Relaxed structures: LaTa6Sn6

One point defect at a time was put into LaTa6Sn6: Sn vacancy (site 3 of 3); Ta vacancy. The perfect cell has 26 atoms. Its lattice was held, and the atoms relaxed.

LaTa6Sn6 (P6/mmm), relaxed in r2SCAN:
{"group": "P6/mmm", "cell": {"a": 5.79, "c": 9.617}, "sites": [["La", "1a", 0, 0, 0], ["Sn", "2c", "1/3", "2/3", 0], ["Sn", "2d", "1/3", "2/3", 0.5], ["Sn", "2e", 0, 0, 0.3371], ["Ta", "6i", 0, 0.5, 0.2506]]}

LaTa6Sn6 (P6/mmm), relaxed in PBEsol:
{"group": "P6/mmm", "cell": {"a": 5.746, "c": 9.546}, "sites": [["La", "1a", 0, 0, 0], ["Sn", "2c", "1/3", "2/3", 0], ["Sn", "2d", "1/3", "2/3", 0.5], ["Sn", "2e", 0, 0, 0.338], ["Ta", "6i", 0, 0.5, 0.2502]]}

LaTa6Sn6 (P6/mmm), relaxed in r2SCAN+SOC:
{"group": "P6/mmm", "cell": {"a": 5.791, "c": 9.607}, "sites": [["La", "1a", 0, 0, 0], ["Sn", "2c", "1/3", "2/3", 0], ["Sn", "2d", "1/3", "2/3", 0.5], ["Sn", "2e", 0, 0, 0.3368], ["Ta", "6i", 0, 0.5, 0.2506]]}

A neutral Sn vacancy (site 3 of 3) in LaTa6Sn6 (P6/mmm), 26-atom cell, relaxed in r2SCAN:
{"group": "P6mm", "cell": {"a": 5.79, "c": 19.234}, "sites": [["La", "1a", 0, 0, 0.0085], ["La", "1a", 0, 0, 0.5082], ["Sn", "1a", 0, 0, 0.3455], ["Sn", "1a", 0, 0, 0.6735], ["Sn", "1a", 0, 0, 0.8339], ["Sn", "2b", "1/3", "2/3", 0.2473], ["Sn", "2b", "1/3", "2/3", 0.4992], ["Sn", "2b", "1/3", "2/3", 0.7494], ["Sn", "2b", "1/3", "2/3", 0.9969], ["Ta", "3c", 0, 0.5, 0.1214], ["Ta", "3c", 0, 0.5, 0.3721], ["Ta", "3c", 0, 0.5, 0.6247], ["Ta", "3c", 0, 0.5, 0.8737]]}

A neutral Sn vacancy (site 3 of 3) in LaTa6Sn6 (P6/mmm), 26-atom cell, relaxed in PBEsol:
{"group": "P6mm", "cell": {"a": 5.746, "c": 19.091}, "sites": [["La", "1a", 0, 0, 0.0091], ["La", "1a", 0, 0, 0.5076], ["Sn", "1a", 0, 0, 0.3444], ["Sn", "1a", 0, 0, 0.6733], ["Sn", "1a", 0, 0, 0.8341], ["Sn", "2b", "1/3", "2/3", 0.2474], ["Sn", "2b", "1/3", "2/3", 0.4991], ["Sn", "2b", "1/3", "2/3", 0.7494], ["Sn", "2b", "1/3", "2/3", 0.9971], ["Ta", "3c", 0, 0.5, 0.1215], ["Ta", "3c", 0, 0.5, 0.3723], ["Ta", "3c", 0, 0.5, 0.6245], ["Ta", "3c", 0, 0.5, 0.8738]]}

A neutral Sn vacancy (site 3 of 3) in LaTa6Sn6 (P6/mmm), 26-atom cell, relaxed in r2SCAN+SOC:
{"group": "P6mm", "cell": {"a": 5.791, "c": 19.213}, "sites": [["La", "1a", 0, 0, 0.009], ["La", "1a", 0, 0, 0.508], ["Sn", "1a", 0, 0, 0.3453], ["Sn", "1a", 0, 0, 0.6733], ["Sn", "1a", 0, 0, 0.8343], ["Sn", "2b", "1/3", "2/3", 0.2472], ["Sn", "2b", "1/3", "2/3", 0.4992], ["Sn", "2b", "1/3", "2/3", 0.7494], ["Sn", "2b", "1/3", "2/3", 0.997], ["Ta", "3c", 0, 0.5, 0.1214], ["Ta", "3c", 0, 0.5, 0.372], ["Ta", "3c", 0, 0.5, 0.6247], ["Ta", "3c", 0, 0.5, 0.8737]]}

A neutral Ta vacancy in LaTa6Sn6 (P6/mmm), 26-atom cell, relaxed in r2SCAN:
25
Lattice="5.79 0 0 -2.895 5.0142 0 0 0 19.2338" pbc="T T T"
Sn 2.895 1.639 0.06
Sn 0 3.375 0.06
Ta -1.447 2.507 2.41
Ta 1.447 2.507 2.41
Sn 0 0 3.158
Sn 2.895 1.596 4.735
Sn 0 3.418 4.735
Sn 0 0 6.415
Ta 2.895 0 7.145
Ta -1.447 2.507 7.181
Ta 1.447 2.507 7.181
Sn 2.895 1.667 9.605
Sn 0 3.347 9.605
La 0 0 9.659
Ta 2.895 0 12.028
Ta -1.447 2.507 12.03
Ta 1.447 2.507 12.03
Sn 0 0 12.897
Sn 2.895 1.668 14.447
Sn 0 3.346 14.447
Sn 0 0 15.976
Ta 2.895 0 16.88
Ta -1.447 2.507 16.863
Ta 1.447 2.507 16.863
La 0 0 19.194

A neutral Ta vacancy in LaTa6Sn6 (P6/mmm), 26-atom cell, relaxed in PBEsol:
25
Lattice="5.7457 0 0 -2.8729 4.9759 0 0 0 19.0913" pbc="T T T"
Sn 2.873 1.623 0.061
Sn 0 3.353 0.061
Ta -1.436 2.488 2.389
Ta 1.436 2.488 2.389
Sn 0 0 3.152
Sn 2.873 1.583 4.698
Sn 0 3.393 4.698
Sn 0 0 6.35
Ta 2.873 0 7.098
Ta -1.436 2.488 7.135
Ta 1.436 2.488 7.135
Sn 2.873 1.654 9.535
Sn 0 3.322 9.535
La 0 0 9.578
Ta 2.873 0 11.936
Ta -1.436 2.488 11.938
Ta 1.436 2.488 11.938
Sn 0 0 12.797
Sn 2.873 1.656 14.339
Sn 0 3.32 14.339
Sn 0 0 15.862
Ta -1.436 2.488 16.739
Ta 1.436 2.488 16.739
Ta 2.873 0 16.755
La 0 0 19.059

A neutral Ta vacancy in LaTa6Sn6 (P6/mmm), 26-atom cell, relaxed in r2SCAN+SOC:
25
Lattice="5.7908 0 0 -2.8954 5.015 0 0 0 19.2134" pbc="T T T"
Sn 2.895 1.64 0.058
Sn 0 3.375 0.058
Ta -1.448 2.507 2.407
Ta 1.448 2.507 2.407
Sn 0 0 3.156
Sn 2.895 1.598 4.731
Sn 0 3.417 4.731
Sn 0 0 6.411
Ta 2.895 0 7.139
Ta -1.448 2.507 7.174
Ta 1.448 2.507 7.174
La 0 0 9.649
Sn 2.895 1.668 9.595
Sn 0 3.347 9.595
Ta 2.895 0 12.015
Ta -1.448 2.507 12.017
Ta 1.448 2.507 12.017
Sn 0 0 12.883
Sn 2.895 1.669 14.432
Sn 0 3.346 14.432
Sn 0 0 15.959
Ta -1.448 2.507 16.846
Ta 1.448 2.507 16.846
Ta 2.895 0 16.861
La 0 0 19.174
